Relaxed structures from a DFT study of an adatom of F on free-standing monolayer 1T-SnSe2

They can include metastable forms and reference structures, such as a clean host or a free molecule. Learned potentials proposed many of the starting structures, and made any amorphous part.

A slab (FSe72Sn36, charge +1, net moment 2 μB), relaxed in r2SCAN+rVV10:
109
Lattice="22.8928 0 0 -11.4464 19.8258 0 0 0 19" pbc="T T F"
Se 11.444 4.407 6.748
Se 13.352 7.708 6.747
Se -3.819 11.037 6.741
Se 15.26 11.024 6.747
Se 9.527 1.095 6.762
Se 13.391 1.109 6.755
Se 17.27 1.108 6.839
Se 7.592 4.393 6.773
Se 15.278 4.406 6.769
Se -1.896 7.707 6.803
Se 1.891 7.7 6.823
Se 5.703 7.688 6.775
Se 9.528 7.705 6.755
Se 17.178 7.712 6.756
Se 0.015 11.03 6.763
Se 3.815 11.026 6.768
Se 7.633 11.017 6.77
Se 11.44 11.023 6.769
Se -1.902 14.338 6.758
Se 1.927 14.332 6.764
Se 5.746 14.34 6.796
Se 9.543 14.32 6.823
Se 13.358 14.345 6.814
Se -5.737 14.362 6.773
Se -3.838 17.645 6.824
Se 0.005 17.634 6.76
Se 3.86 17.639 6.793
Se 5.633 1.055 6.907
Se 21.057 1.189 6.939
Se 3.76 4.373 6.868
Se 19.124 4.398 6.864
Se 11.439 17.471 6.875
Se 7.677 17.663 6.916
Se -0.05 4.41 6.953
Se -7.707 17.763 6.959
Se 0.271 0.395 7.508
Sn 11.478 0.006 8.329
Sn 9.539 3.316 8.338
Sn 13.351 3.317 8.331
Sn 7.631 6.609 8.346
Sn 11.443 6.61 8.327
Sn 15.253 6.62 8.334
Sn -5.728 9.929 8.321
Sn 5.726 9.921 8.348
Sn 9.535 9.901 8.345
Sn 13.351 9.906 8.333
Sn -1.909 9.95 8.342
Sn -3.8 13.218 8.327
Sn 0.014 13.232 8.334
Sn 15.267 13.196 8.348
Sn 1.923 16.53 8.346
Sn 7.709 0.004 8.397
Sn 15.269 0.007 8.364
Sn 5.722 3.324 8.383
Sn 17.152 3.33 8.398
Sn -3.841 6.667 8.379
Sn -0.017 6.694 8.444
Sn 3.828 6.652 8.387
Sn 1.917 9.946 8.359
Sn 3.824 13.225 8.35
Sn 7.627 13.194 8.375
Sn 11.443 13.185 8.385
Sn -5.677 16.473 8.425
Sn -1.879 16.521 8.355
Sn 5.723 16.513 8.408
Sn 9.542 16.462 8.467
Sn 13.338 16.459 8.471
Sn 7.604 19.817 8.54
Sn -1.963 3.433 8.603
Sn 1.857 3.485 8.62
Sn -7.385 19.702 8.724
Se 11.448 2.202 9.906
Se 15.237 2.207 9.936
Se 9.536 5.512 9.916
Se 13.347 5.511 9.909
Se 17.154 5.548 9.949
Se 3.823 8.843 9.947
Se 7.629 8.797 9.925
Se 11.444 8.8 9.912
Se 15.266 8.821 9.906
Se -3.836 8.865 9.926
Se -5.713 12.127 9.907
Se -1.901 12.141 9.914
Se 1.913 12.143 9.928
Se 5.721 12.117 9.939
Se 9.534 12.087 9.948
Se 13.364 12.102 9.934
Se 0.016 15.423 9.925
Se 3.812 15.417 9.949
Se -1.847 18.727 9.941
Se 1.915 18.735 9.924
Se 3.769 2.127 10.029
Se 7.618 2.2 9.952
Se 5.715 5.509 9.956
Se 0.002 8.883 9.968
Se -7.597 15.378 9.983
Se -3.765 15.385 9.952
Se 7.614 15.381 9.999
Se 11.454 15.358 10.039
Se 5.67 18.723 10.014
Se 19.035 2.233 10.068
Se -1.955 5.662 10.057
Se 1.938 5.658 10.078
Se -5.529 18.647 10.131
Sn 0.015 0.097 10.319
Se -9.267 18.523 10.289
Se 9.299 18.565 10.267
Se -0.108 2.647 10.446
F 0.059 0.014 12.259

A slab (FSe72Sn36, charge +2, net moment 1 μB), relaxed in HSE06:
109
Lattice="22.9362 0 0 -11.4681 19.8634 0 0 0 19" pbc="T T F"
Se 13.374 7.738 6.647
Se 17.198 7.73 6.648
Se 20.994 1.022 6.737
Se 9.552 1.088 6.711
Se 13.391 1.098 6.68
Se 17.248 1.09 6.726
Se -0.114 4.39 6.744
Se 3.862 4.39 6.69
Se 7.643 4.387 6.689
Se 11.463 4.411 6.662
Se 15.287 4.414 6.656
Se 19.134 4.365 6.717
Se -1.921 7.728 6.671
Se 1.896 7.698 6.669
Se 5.741 7.721 6.661
Se 9.553 7.727 6.658
Se -0.002 11.042 6.673
Se 3.823 11.037 6.674
Se -3.835 11.069 6.67
Se 7.654 11.057 6.682
Se 11.469 11.067 6.68
Se 15.28 11.081 6.676
Se -1.922 14.364 6.719
Se 1.916 14.351 6.704
Se 5.744 14.362 6.737
Se -0.014 17.65 6.717
Se 3.836 17.649 6.732
Se -5.763 14.424 6.765
Se 9.584 14.404 6.765
Se 13.368 14.454 6.79
Se -3.87 17.664 6.82
Se 11.396 17.652 6.793
Se 5.677 1.022 6.871
Se 7.651 17.657 6.871
Se -7.757 17.837 7.01
Se 0.074 0.048 7.427
Sn 13.371 3.324 8.229
Sn 17.161 3.334 8.249
Sn 3.838 6.64 8.222
Sn 7.653 6.621 8.233
Sn 11.467 6.628 8.219
Sn 15.276 6.634 8.212
Sn 19.088 6.66 8.235
Sn -5.738 9.94 8.222
Sn -1.916 9.945 8.232
Sn 1.911 9.932 8.229
Sn 5.73 9.927 8.236
Sn 9.552 9.921 8.235
Sn 13.375 9.929 8.226
Sn 11.494 0 8.264
Sn 15.261 -0.001 8.273
Sn 5.759 3.328 8.281
Sn 9.573 3.324 8.255
Sn 1.906 3.415 8.311
Sn -0.02 6.666 8.255
Sn -7.632 13.224 8.299
Sn -3.804 13.228 8.28
Sn 0.007 13.233 8.26
Sn 3.812 13.224 8.267
Sn 7.619 13.211 8.292
Sn 11.459 13.213 8.293
Sn -1.881 16.539 8.317
Sn 1.905 16.544 8.28
Sn 5.686 16.527 8.348
Sn 7.745 0.01 8.354
Sn -1.964 3.41 8.41
Sn -5.662 16.502 8.442
Sn 9.488 16.485 8.442
Sn 7.547 19.859 8.41
Sn 13.411 16.494 8.512
Sn -7.35 19.77 8.739
Se 11.477 2.216 9.811
Se 15.276 2.219 9.81
Se 5.725 5.523 9.817
Se 9.559 5.533 9.801
Se 13.378 5.531 9.784
Se 17.19 5.543 9.793
Se 1.922 5.556 9.829
Se -3.838 8.85 9.794
Se 0.001 8.84 9.807
Se 3.817 8.818 9.794
Se 7.641 8.82 9.797
Se 11.468 8.833 9.79
Se 15.288 8.839 9.781
Se -5.724 12.125 9.83
Se -1.899 12.118 9.824
Se 1.908 12.119 9.819
Se 5.715 12.106 9.832
Se 9.547 12.123 9.835
Se 13.378 12.137 9.833
Se 1.907 18.759 9.842
Se 3.812 2.168 9.936
Se 7.657 2.224 9.864
Se 19.077 2.234 9.883
Se -1.945 5.621 9.871
Se -3.756 15.389 9.918
Se 0.019 15.427 9.854
Se 3.793 15.421 9.869
Se 7.591 15.377 9.933
Se 11.451 15.427 9.95
Se -1.845 18.755 9.883
Se 5.651 18.762 9.916
Se -7.593 15.399 9.973
Se -5.521 18.659 10.122
Se -0.119 2.556 10.223
Se 9.222 18.586 10.195
Se -9.346 18.587 10.277
Sn 22.858 0.036 10.434
F 22.866 0.002 12.353

A slab (FSe72Sn36, charge +1), relaxed in HSE06:
109
Lattice="22.9362 0 0 -11.4681 19.8634 0 0 0 19" pbc="T T F"
Se 11.447 4.393 6.747
Se 9.526 7.693 6.744
Se 9.551 1.084 6.774
Se 13.432 1.101 6.762
Se 3.65 4.275 6.849
Se 7.585 4.367 6.753
Se 15.302 4.41 6.776
Se 1.869 7.748 6.815
Se 5.677 7.666 6.759
Se 13.369 7.709 6.755
Se 17.198 7.728 6.784
Se -1.929 7.774 6.838
Se 3.825 11.05 6.771
Se 7.621 10.992 6.759
Se 11.459 11.011 6.766
Se 15.29 11.018 6.766
Se -3.832 11.062 6.778
Se 0 11.054 6.796
Se 9.548 14.288 6.787
Se 13.401 14.321 6.813
Se -5.743 14.378 6.788
Se -1.902 14.364 6.788
Se 1.932 14.366 6.778
Se 5.767 14.376 6.778
Se -3.844 17.656 6.847
Se 0.017 17.656 6.779
Se 3.879 17.677 6.792
Se 5.638 1.011 6.93
Se 17.366 1.122 6.855
Se 19.142 4.428 6.886
Se -0.105 4.551 6.936
Se 11.495 17.534 6.91
Se 7.736 17.76 6.889
Se 21.357 1.337 6.975
Se -7.692 17.785 6.974
Se 0.634 0.885 7.54
Sn 5.68 3.29 8.325
Sn 9.534 3.301 8.317
Sn 13.368 3.313 8.316
Sn 3.777 6.609 8.335
Sn 7.613 6.59 8.304
Sn 11.446 6.604 8.306
Sn 15.268 6.626 8.336
Sn 5.72 9.913 8.324
Sn 9.537 9.896 8.319
Sn 13.363 9.909 8.328
Sn 17.181 9.949 8.339
Sn -3.818 13.245 8.341
Sn 7.655 13.209 8.335
Sn 15.277 13.211 8.344
Sn 0.018 13.261 8.348
Sn 3.847 13.259 8.334
Sn 1.946 16.561 8.345
Sn 0.042 19.859 8.327
Sn 15.328 0.005 8.353
Sn 17.183 3.342 8.386
Sn -3.863 6.695 8.393
Sn -1.927 9.982 8.367
Sn 1.923 9.969 8.356
Sn 11.463 13.191 8.358
Sn -5.705 16.49 8.418
Sn -1.88 16.547 8.366
Sn 9.639 16.483 8.352
Sn 13.307 16.485 8.423
Sn 5.776 16.558 8.365
Sn -3.751 19.853 8.398
Sn 1.678 3.367 8.502
Sn -0.028 6.733 8.454
Sn -1.98 3.472 8.61
Sn 7.671 19.856 8.558
Sn -7.419 19.674 8.771
Se 3.625 2.113 9.921
Se 7.605 2.202 9.912
Se 11.454 2.2 9.876
Se 15.272 2.208 9.904
Se 5.682 5.466 9.883
Se 9.523 5.492 9.87
Se 13.353 5.506 9.882
Se 17.166 5.548 9.938
Se 3.824 8.83 9.901
Se 7.615 8.779 9.877
Se 11.443 8.791 9.88
Se 15.271 8.824 9.898
Se -3.859 8.899 9.935
Se 5.744 12.136 9.893
Se 9.542 12.079 9.904
Se 13.369 12.093 9.913
Se -5.745 12.155 9.903
Se -1.905 12.169 9.92
Se 1.933 12.167 9.911
Se -7.644 15.424 9.94
Se -3.784 15.417 9.944
Se 0.035 15.459 9.917
Se 3.854 15.456 9.91
Se 7.69 15.457 9.907
Se -1.843 18.758 9.929
Se 1.942 18.768 9.902
Se 19.06 2.235 10.037
Se 1.926 5.575 9.99
Se 0.001 8.911 9.967
Se 11.456 15.34 10.002
Se 5.718 18.754 9.982
Se -1.987 5.693 10.059
Se -5.52 18.654 10.136
Se 9.427 18.666 10.19
Sn 0.11 0.188 10.317
Se -9.288 18.508 10.327
Se -0.156 2.745 10.505
F 0.128 0.1 12.256

A slab (FSe72Sn36, charge +1), relaxed in HSE06:
109
Lattice="22.9362 0 0 -11.4681 19.8634 0 0 0 19" pbc="T T F"
Se 9.557 14.162 7.072
Se 5.727 7.711 7.249
Se 9.557 7.699 7.234
Se 13.387 7.711 7.248
Se 7.625 10.986 7.213
Se 11.489 10.986 7.212
Se 13.375 14.365 7.25
Se 1.919 1.124 7.269
Se 5.731 1.105 7.267
Se 9.557 1.103 7.264
Se 13.383 1.105 7.269
Se 17.195 1.124 7.272
Se 21.024 1.142 7.343
Se 0 4.436 7.287
Se 3.821 4.42 7.263
Se 7.644 4.406 7.255
Se 11.47 4.406 7.255
Se 15.293 4.42 7.264
Se 19.114 4.436 7.288
Se -1.911 7.742 7.275
Se 1.912 7.739 7.268
Se 17.202 7.739 7.267
Se 3.822 11.046 7.259
Se 15.292 11.045 7.257
Se -3.822 11.053 7.269
Se 0.001 11.053 7.27
Se -5.739 14.363 7.27
Se -1.91 14.36 7.273
Se 1.917 14.363 7.273
Se 5.739 14.366 7.253
Se -7.667 17.669 7.28
Se -3.828 17.663 7.272
Se 0.007 17.663 7.273
Se 3.846 17.669 7.283
Se 7.712 17.723 7.366
Se 11.403 17.722 7.362
Sn 9.558 16.229 8.563
Sn 3.842 0.014 8.843
Sn 7.65 0.005 8.832
Sn 11.464 0.005 8.833
Sn 15.272 0.014 8.847
Sn 5.74 3.317 8.827
Sn 9.557 3.309 8.824
Sn 13.374 3.317 8.829
Sn 1.927 3.357 8.842
Sn 17.187 3.357 8.844
Sn 3.824 6.631 8.827
Sn 7.644 6.61 8.814
Sn 11.47 6.61 8.814
Sn 15.29 6.631 8.827
Sn -3.826 6.655 8.84
Sn 0.004 6.655 8.84
Sn -5.731 9.946 8.828
Sn 1.909 9.946 8.829
Sn 5.72 9.907 8.811
Sn 9.557 9.895 8.781
Sn 13.394 9.907 8.809
Sn -1.911 9.952 8.835
Sn -7.636 13.244 8.822
Sn 3.815 13.244 8.825
Sn 7.603 13.161 8.766
Sn 11.511 13.161 8.764
Sn -3.82 13.253 8.836
Sn -0.002 13.253 8.838
Sn -9.549 16.559 8.848
Sn -5.732 16.559 8.838
Sn -1.911 16.56 8.837
Sn 1.91 16.56 8.841
Sn 0.065 0.125 8.877
Sn 19.048 0.127 8.88
Sn -1.911 3.375 8.868
Sn 5.727 16.559 8.852
Se 9.558 12.133 10.311
Se 7.713 15.418 10.31
Se 11.403 15.418 10.308
Se 3.822 2.219 10.396
Se 7.644 2.21 10.391
Se 11.469 2.21 10.392
Se 15.292 2.22 10.398
Se 0.017 2.277 10.445
Se 19.097 2.278 10.446
Se 1.918 5.546 10.405
Se 5.735 5.523 10.387
Se 9.557 5.519 10.38
Se 13.379 5.523 10.387
Se 17.196 5.547 10.406
Se -1.911 5.562 10.418
Se 3.825 8.836 10.391
Se 7.65 8.828 10.365
Se 11.464 8.829 10.364
Se 15.289 8.837 10.39
Se -3.825 8.853 10.401
Se 0.003 8.852 10.401
Se 5.738 12.129 10.375
Se 13.376 12.13 10.373
Se -5.74 12.15 10.394
Se -1.911 12.153 10.402
Se 1.917 12.15 10.396
Se -7.662 15.447 10.401
Se 3.84 15.447 10.404
Se -3.827 15.457 10.401
Se 0.005 15.457 10.403
Se -9.56 18.774 10.412
Se -5.735 18.762 10.402
Se -1.912 18.764 10.399
Se 1.913 18.763 10.405
Se 5.738 18.775 10.415
Se 9.557 18.849 10.47
F 9.56 19.814 11.928

A slab (FSe72Sn36, net moment 1 μB), relaxed in HSE06:
109
Lattice="22.9362 0 0 -11.4681 19.8634 0 0 0 19" pbc="T T F"
Se 13.356 1.114 7.631
Se 15.262 4.43 7.638
Se 17.182 7.739 7.631
Se -3.809 11.027 7.631
Se -1.891 14.334 7.642
Se 0.013 17.648 7.632
Se 9.532 1.114 7.677
Se 17.175 1.11 7.652
Se 11.432 4.428 7.677
Se 19.095 4.433 7.652
Se -1.892 7.714 7.654
Se 1.93 7.697 7.726
Se 9.533 7.739 7.726
Se 13.349 7.748 7.677
Se 0.029 11.017 7.657
Se 3.846 11.022 7.707
Se 15.269 11.05 7.676
Se -5.721 14.346 7.687
Se 1.941 14.33 7.657
Se 5.768 14.343 7.727
Se -3.817 17.644 7.688
Se 3.841 17.645 7.654
Se 5.675 1.091 7.826
Se 20.985 1.126 7.757
Se 0.032 4.387 7.765
Se 3.791 4.359 7.839
Se 7.601 4.404 7.756
Se 5.724 7.708 7.75
Se 7.655 11.053 7.751
Se 11.455 11.08 7.757
Se 9.589 14.401 7.841
Se 13.361 14.405 7.829
Se 7.685 17.641 7.765
Se -7.632 17.648 7.878
Se 1.862 0.987 8.092
Se 11.546 17.755 8.094
Sn 15.252 0.003 9.199
Sn 13.356 3.321 9.21
Sn 17.161 3.334 9.209
Sn 15.27 6.636 9.209
Sn 19.093 6.652 9.199
Sn -5.725 9.929 9.2
Sn -1.903 9.926 9.201
Sn -3.798 13.222 9.207
Sn 0.016 13.233 9.206
Sn -1.882 16.541 9.207
Sn 1.92 16.548 9.202
Sn 0.005 19.857 9.201
Sn 19.015 0.015 9.275
Sn 9.546 3.316 9.268
Sn 20.962 3.386 9.276
Sn -0.008 6.621 9.27
Sn 3.818 6.612 9.332
Sn 7.639 6.619 9.306
Sn 11.454 6.629 9.256
Sn 1.919 9.925 9.256
Sn 5.737 9.931 9.297
Sn 9.556 9.939 9.306
Sn 13.37 9.938 9.268
Sn -7.607 13.204 9.267
Sn 3.832 13.239 9.256
Sn 7.651 13.251 9.333
Sn -5.675 16.518 9.302
Sn 5.73 16.56 9.27
Sn -3.771 19.849 9.268
Sn 5.728 3.299 9.387
Sn 11.477 13.254 9.389
Sn 22.693 0.14 9.527
Sn 1.887 3.305 9.461
Sn -9.477 16.494 9.52
Sn 9.549 16.578 9.463
Sn -7.554 19.826 9.513
Se 11.473 2.199 10.782
Se 15.255 2.218 10.762
Se 19.027 2.257 10.805
Se 9.566 5.517 10.84
Se 13.375 5.52 10.784
Se 17.175 5.543 10.762
Se -1.979 5.59 10.812
Se -3.827 8.835 10.763
Se -0.012 8.839 10.803
Se 11.473 8.82 10.84
Se 15.301 8.828 10.782
Se -5.68 12.081 10.79
Se -1.891 12.123 10.766
Se 1.908 12.14 10.8
Se -3.748 15.405 10.801
Se 0.023 15.439 10.767
Se 3.807 15.454 10.804
Se -1.836 18.741 10.791
Se 1.902 18.76 10.764
Se 5.636 18.782 10.813
Se 7.686 2.191 10.868
Se 5.739 5.531 10.903
Se 1.888 5.563 10.914
Se 3.814 8.841 10.855
Se 7.643 8.83 10.864
Se 5.719 12.139 10.856
Se 9.549 12.128 10.904
Se 13.414 12.11 10.868
Se -7.491 15.291 10.923
Se 7.594 15.447 10.916
Se -5.524 18.703 10.923
Se 3.841 2.21 11.019
Se -0.171 2.392 10.97
Se 11.475 15.434 11.023
Se 9.306 18.817 10.97
F -10.691 19.401 11.153
Se -8.686 18.264 11.369

A slab (FSe72Sn36, net moment 1 μB), relaxed in HSE06:
109
Lattice="22.9362 0 0 -11.4681 19.8634 0 0 0 19" pbc="T T F"
Se 9.531 1.1 6.63
Se 13.409 1.102 6.636
Se 7.624 4.4 6.638
Se 11.471 4.399 6.63
Se 5.717 7.71 6.636
Se 9.553 7.702 6.624
Se 13.39 7.702 6.633
Se -3.825 11.046 6.642
Se -0.002 11.047 6.646
Se 3.823 11.047 6.63
Se 7.639 11.012 6.617
Se 11.471 11.005 6.626
Se 15.301 11.011 6.63
Se 9.559 14.306 6.641
Se 13.38 14.306 6.646
Se -5.754 14.37 6.637
Se -1.918 14.362 6.631
Se 1.916 14.364 6.628
Se 5.754 14.373 6.63
Se -3.857 17.666 6.638
Se 0 17.665 6.628
Se 3.857 17.67 6.64
Se 5.623 1.11 6.683
Se 17.314 1.113 6.693
Se 3.78 4.398 6.698
Se 15.316 4.401 6.653
Se 19.155 4.399 6.713
Se -1.903 7.731 6.686
Se 1.898 7.731 6.677
Se 17.22 7.711 6.654
Se -7.73 17.716 6.733
Se 7.729 17.719 6.733
Se -0.003 4.425 6.799
Se 11.468 17.648 6.829
Se 1.639 1.105 6.95
Se 21.291 1.111 6.944
Sn 7.608 0.001 8.198
Sn 15.329 0.001 8.205
Sn 5.721 3.312 8.226
Sn 9.55 3.303 8.19
Sn 13.387 3.303 8.198
Sn 17.216 3.312 8.243
Sn -3.82 6.634 8.241
Sn 3.822 6.633 8.224
Sn 7.641 6.612 8.191
Sn 11.469 6.605 8.191
Sn 15.297 6.612 8.209
Sn -5.735 9.932 8.203
Sn 5.736 9.932 8.185
Sn 9.555 9.909 8.183
Sn 13.382 9.909 8.192
Sn -1.915 9.956 8.217
Sn 1.916 9.955 8.208
Sn 7.657 13.224 8.179
Sn 11.469 13.197 8.205
Sn 15.279 13.225 8.19
Sn -3.835 13.262 8.192
Sn 0 13.263 8.194
Sn 3.836 13.262 8.183
Sn 9.637 16.495 8.222
Sn 13.298 16.498 8.227
Sn -5.77 16.571 8.215
Sn -1.924 16.567 8.193
Sn 1.924 16.566 8.192
Sn 5.77 16.57 8.213
Sn 0 19.861 8.19
Sn 3.718 0.032 8.311
Sn 19.217 0.03 8.318
Sn -1.918 3.326 8.347
Sn 1.921 3.325 8.336
Sn 0.001 6.656 8.283
Se 11.466 2.198 9.749
Se 7.642 8.816 9.748
Se 5.742 12.146 9.743
Se -1.922 18.767 9.749
Se 7.643 2.203 9.762
Se 15.292 2.2 9.773
Se 5.738 5.523 9.776
Se 9.554 5.505 9.752
Se 13.378 5.504 9.761
Se 17.199 5.523 9.795
Se 1.932 5.566 9.844
Se 11.466 8.804 9.75
Se 15.292 8.817 9.763
Se -3.827 8.853 9.783
Se 0.004 8.876 9.799
Se 3.831 8.852 9.768
Se -5.742 12.149 9.756
Se 9.551 12.096 9.755
Se 13.382 12.098 9.762
Se -1.916 12.168 9.761
Se 1.921 12.166 9.754
Se 11.467 15.345 9.843
Se -7.675 15.439 9.763
Se 7.675 15.436 9.758
Se -3.838 15.463 9.758
Se 0.001 15.467 9.75
Se 3.839 15.46 9.754
Se -5.746 18.771 9.785
Se 1.921 18.766 9.752
Se 5.746 18.767 9.79
Se 3.841 2.229 9.87
Se 19.099 2.225 9.881
Se -1.926 5.567 9.854
Se 0.003 2.558 10.231
Se -9.311 18.586 10.15
Se 9.313 18.583 10.151
Sn 0 0.024 10.456
F 11.466 19.856 12.383

A slab (FSe72Sn36, charge -1), relaxed in r2SCAN+rVV10:
109
Lattice="22.8928 0 0 -11.4464 19.8258 0 0 0 19" pbc="T T F"
Se 5.731 1.11 6.698
Se 9.547 1.104 6.679
Se 13.348 1.105 6.683
Se 17.162 1.111 6.707
Se -0.003 4.355 6.741
Se 3.825 4.41 6.697
Se 7.634 4.409 6.689
Se 11.447 4.408 6.688
Se 15.258 4.408 6.695
Se 19.065 4.409 6.704
Se -1.905 7.705 6.675
Se 1.902 7.705 6.673
Se 5.729 7.717 6.676
Se 9.54 7.711 6.686
Se 13.353 7.71 6.688
Se 17.163 7.716 6.68
Se -3.816 11.016 6.675
Se -0.001 11.017 6.673
Se 3.814 11.017 6.673
Se 7.629 11.009 6.678
Se 11.446 11.012 6.691
Se 15.263 11.008 6.679
Se -5.727 14.326 6.675
Se -1.907 14.32 6.674
Se 1.907 14.321 6.675
Se 5.727 14.328 6.678
Se 9.541 14.31 6.702
Se 13.351 14.309 6.701
Se -7.677 17.649 6.74
Se -3.823 17.624 6.675
Se 0 17.624 6.676
Se 3.823 17.625 6.679
Se 7.675 17.652 6.746
Se 1.849 1.07 6.896
Se 21.043 1.069 6.905
Se 11.445 17.693 6.902
Sn 7.622 0.011 8.248
Sn 3.82 6.598 8.245
Sn 19.072 6.599 8.25
Sn -1.907 9.905 8.246
Sn 1.906 9.904 8.245
Sn 5.724 9.913 8.249
Sn -3.823 13.224 8.247
Sn 3.823 13.224 8.248
Sn 7.643 13.22 8.249
Sn 15.249 13.22 8.248
Sn -1.917 16.526 8.247
Sn 1.916 16.527 8.249
Sn 11.446 0.003 8.253
Sn 15.269 0.011 8.254
Sn 3.776 0.062 8.281
Sn 19.116 0.062 8.292
Sn 1.94 3.242 8.282
Sn 20.951 3.243 8.288
Sn 5.724 3.306 8.274
Sn 9.538 3.306 8.261
Sn 13.353 3.305 8.266
Sn 17.167 3.307 8.284
Sn -0.001 6.579 8.252
Sn 7.63 6.61 8.26
Sn 11.446 6.61 8.266
Sn 15.261 6.61 8.265
Sn -5.725 9.913 8.252
Sn 9.538 9.914 8.262
Sn 13.353 9.914 8.262
Sn 0 13.219 8.25
Sn 11.446 13.216 8.278
Sn -5.75 16.539 8.252
Sn 5.75 16.539 8.257
Sn 9.61 16.526 8.286
Sn 13.282 16.525 8.285
Se 7.648 2.21 9.841
Se 11.445 2.203 9.836
Se 15.242 2.21 9.848
Se -1.92 5.505 9.83
Se 1.92 5.503 9.826
Se 5.736 5.521 9.84
Se 9.541 5.511 9.838
Se 13.348 5.512 9.841
Se 17.156 5.523 9.846
Se -3.815 8.811 9.823
Se 0 8.803 9.821
Se 3.814 8.81 9.82
Se 7.629 8.813 9.833
Se 11.445 8.808 9.839
Se 15.262 8.814 9.836
Se -5.725 12.119 9.823
Se -1.91 12.115 9.82
Se 1.91 12.114 9.82
Se 5.725 12.118 9.823
Se 9.533 12.098 9.843
Se 13.359 12.098 9.843
Se -7.641 15.413 9.828
Se -3.824 15.426 9.822
Se -0.001 15.424 9.821
Se 3.822 15.425 9.825
Se 7.642 15.413 9.831
Se -5.722 18.739 9.827
Se -1.912 18.726 9.823
Se 1.909 18.726 9.826
Se 5.721 18.738 9.835
Se 3.871 2.236 9.911
Se 19.022 2.237 9.92
Se 11.447 15.357 9.915
Se 0.002 2.531 10.178
Se -9.255 18.563 10.177
Se 9.257 18.562 10.184
Sn 0.001 0.002 10.386
F 0.008 0.004 12.327

A slab (FSe72Sn36, charge -1), relaxed in HSE06:
109
Lattice="22.9362 0 0 -11.4681 19.8634 0 0 0 19" pbc="T T F"
Se 5.757 1.116 6.698
Se 9.568 1.108 6.685
Se 13.37 1.108 6.685
Se 17.182 1.116 6.698
Se 0.001 4.365 6.742
Se 3.845 4.428 6.701
Se 7.656 4.421 6.7
Se 11.469 4.418 6.701
Se 15.283 4.421 6.7
Se 19.093 4.429 6.701
Se -1.908 7.72 6.683
Se 1.91 7.721 6.683
Se 5.744 7.732 6.691
Se 9.56 7.724 6.704
Se 13.378 7.724 6.703
Se 17.195 7.732 6.691
Se -3.822 11.035 6.684
Se 0.001 11.036 6.682
Se 3.824 11.034 6.684
Se 7.645 11.024 6.691
Se 11.469 11.024 6.703
Se 15.293 11.024 6.69
Se -5.736 14.35 6.68
Se -1.91 14.345 6.679
Se 1.912 14.345 6.679
Se 5.738 14.35 6.68
Se 9.558 14.32 6.701
Se 13.381 14.32 6.7
Se -7.688 17.681 6.739
Se -3.827 17.656 6.677
Se 0.001 17.657 6.679
Se 3.829 17.656 6.677
Se 7.69 17.681 6.739
Se 1.891 1.092 6.864
Se 21.047 1.092 6.864
Se 11.469 17.683 6.867
Sn 7.641 0.012 8.236
Sn 11.469 0.003 8.242
Sn 15.297 0.012 8.236
Sn 0.001 6.589 8.243
Sn 3.831 6.611 8.243
Sn 19.108 6.611 8.242
Sn -5.735 9.931 8.249
Sn -1.909 9.922 8.241
Sn 1.911 9.922 8.241
Sn 5.737 9.931 8.249
Sn -3.829 13.248 8.238
Sn 0.001 13.242 8.242
Sn 3.831 13.248 8.238
Sn 7.659 13.241 8.24
Sn 15.28 13.242 8.241
Sn -5.761 16.569 8.238
Sn -1.919 16.557 8.235
Sn 1.921 16.557 8.235
Sn 5.763 16.569 8.238
Sn 3.792 0.067 8.26
Sn 19.146 0.067 8.26
Sn 1.955 3.25 8.262
Sn 5.742 3.315 8.266
Sn 9.559 3.311 8.259
Sn 13.379 3.311 8.259
Sn 17.197 3.314 8.265
Sn 20.983 3.25 8.262
Sn 7.648 6.622 8.263
Sn 11.469 6.621 8.27
Sn 15.291 6.622 8.262
Sn 9.558 9.93 8.264
Sn 13.381 9.93 8.263
Sn 11.469 13.235 8.268
Sn 9.631 16.546 8.262
Sn 13.307 16.546 8.262
Se 7.665 2.212 9.82
Se 11.469 2.205 9.816
Se 15.273 2.212 9.82
Se -1.922 5.505 9.801
Se 1.924 5.505 9.801
Se 5.75 5.53 9.824
Se 9.562 5.519 9.826
Se 13.377 5.519 9.826
Se 17.189 5.53 9.823
Se -3.82 8.826 9.804
Se 0.001 8.817 9.801
Se 3.822 8.826 9.805
Se 7.645 8.829 9.822
Se 11.469 8.824 9.828
Se 15.294 8.829 9.821
Se -5.735 12.143 9.803
Se -1.913 12.139 9.798
Se 1.915 12.139 9.799
Se 5.737 12.143 9.803
Se 9.553 12.12 9.824
Se 13.386 12.12 9.824
Se -7.66 15.446 9.798
Se 7.662 15.446 9.798
Se -3.831 15.456 9.796
Se 0.001 15.453 9.795
Se 3.833 15.456 9.796
Se -5.737 18.776 9.796
Se -1.914 18.76 9.798
Se 1.916 18.76 9.798
Se 5.74 18.776 9.797
Se 3.884 2.241 9.882
Se 19.054 2.241 9.882
Se 11.469 15.38 9.884
Se 0.001 2.523 10.138
Se -9.281 18.603 10.137
Se 9.283 18.603 10.139
Sn 0.001 -0.001 10.386
F 0.003 -0.001 12.323
